Relaxed crystal structures

NbCoAs (Pnma), relaxed in PBEsol:
{"group": "Pnma", "cell": {"a": 6.225, "b": 3.715, "c": 7.062}, "sites": [["Nb", "4c", 0.0236, 0.25, 0.1729], ["Co", "4c", 0.1502, 0.25, 0.5633], ["As", "4c", 0.2787, 0.25, 0.879]]}

NbNiAs (Pnma), relaxed in PBEsol:
{"group": "Pnma", "cell": {"a": 6.251, "b": 3.693, "c": 7.208}, "sites": [["Nb", "4c", 0.0172, 0.25, 0.1661], ["Ni", "4c", 0.1607, 0.25, 0.5734], ["As", "4c", 0.2879, 0.25, 0.8816]]}

NiRhAs (Pnma), relaxed in r2SCAN:
{"group": "Pnma", "cell": {"a": 6.134, "b": 3.641, "c": 7.011}, "sites": [["Rh", "4c", 0.0407, 0.25, 0.1634], ["Ni", "4c", 0.1306, 0.25, 0.5636], ["As", "4c", 0.2565, 0.25, 0.87]]}

NiRhAs (P4mm), relaxed in r2SCAN:
{"group": "P4mm", "cell": {"a": 7.219, "c": 6.267}, "sites": [["Rh", "1a", 0, 0, 0.35], ["Rh", "1a", 0, 0, 0.7437], ["As", "1b", 0.5, 0.5, 0.4861], ["As", "1b", 0.5, 0.5, 0.8787], ["Rh", "2c", 0.5, 0, 0.4097], ["As", "2c", 0.5, 0, 0.7909], ["Rh", "4d", 0.2763, 0.2763, 0.6796], ["As", "4d", 0.2365, 0.2365, 0.2955], ["Ni", "4e", 0.2488, 0, 0.0214], ["Ni", "4f", 0.2365, 0.5, 0.074]]}
